Relaxed surfaces of Sr3O10Sc4Ba2Si2Ni2 (I4/mmm)

Miller indices refer to the conventional cell with roughly a = 4.1 Å, c = 41.9 Å. A slab's termination, or an adsorbate's site, needn't be the most stable one. Unless it was free, the lattice is the bulk crystal's, which may come from another functional.

A (001) slab with Ni2Sr2 beyond the crystal's formula (2 Ba, 4 Ni, 10 O, 4 Sc, 2 Si and 5 Sr atoms), relaxed in r2SCAN:
27
Lattice="4.1072 0 0 0 4.1072 0 0 0 42.4274" pbc="T T F"
Sr 0 0 8.517
Ni 2.054 0 10.772
Ni 0 2.054 10.772
Si 0 0 11.649
Sr 2.054 2.054 13.482
O 2.054 0 14.979
O 0 2.054 14.979
Sc 0 0 15.255
O 0 0 17.262
Ba 2.054 2.054 17.302
Sc 0 0 19.239
O 2.054 0 19.581
O 0 2.054 19.581
Sr 2.054 2.054 21.214
O 2.054 0 22.846
O 0 2.054 22.846
Sc 0 0 23.188
Ba 2.054 2.054 25.125
O 0 0 25.165
Sc 0 0 27.172
O 2.054 0 27.448
O 0 2.054 27.448
Sr 2.054 2.054 28.945
Si 0 0 30.779
Ni 2.054 0 31.656
Ni 0 2.054 31.656
Sr 0 0 33.911

A (001) slab (4 Ba, 4 Ni, 20 O, 8 Sc, 4 Si and 6 Sr atoms), relaxed in r2SCAN:
46
Lattice="4.1072 0 0 0 8.2143 0 0 0 36.8395" pbc="T T F"
Sr 0 0 8.126
O 2.054 -0.001 9.147
O 0 1.915 9.545
O 0 6.298 9.545
Sc 2.054 2.111 9.816
Sc 2.054 6.102 9.816
O 2.054 4.107 9.927
Ba 0 4.106 11.667
O 2.054 1.892 11.801
O 2.054 6.321 11.801
Ba 0 8.213 11.854
Sc 2.054 2.046 13.799
Sc 2.054 6.166 13.8
O 0 2.041 14.115
O 2.054 4.106 14.082
O 0 6.172 14.114
O 2.054 8.214 14.169
Sr 0 4.107 15.554
Sr 0 8.213 15.607
Si 2.054 2.058 17.44
Si 2.054 6.156 17.436
Ni 0 2.055 18.415
Ni 2.054 4.109 18.425
Ni 0 6.159 18.414
Ni 2.054 8.213 18.424
Si 0 4.112 19.404
Si 0 8.21 19.4
Sr 2.054 2.055 21.232
Sr 2.054 6.161 21.286
O 2.054 0.013 22.725
O 0 2.054 22.671
O 2.054 4.096 22.726
O 0 6.162 22.757
Sc 0 0.007 23.04
Sc 0 4.102 23.04
O 0 0.162 25.039
Ba 2.054 2.055 24.986
O 0 3.947 25.039
Ba 2.054 6.162 25.173
O 0 6.161 26.912
Sc 0 4.166 27.023
Sc 0 8.157 27.023
O 2.054 0.139 27.294
O 2.054 3.969 27.294
O 0 2.054 27.693
Sr 2.054 2.054 28.713
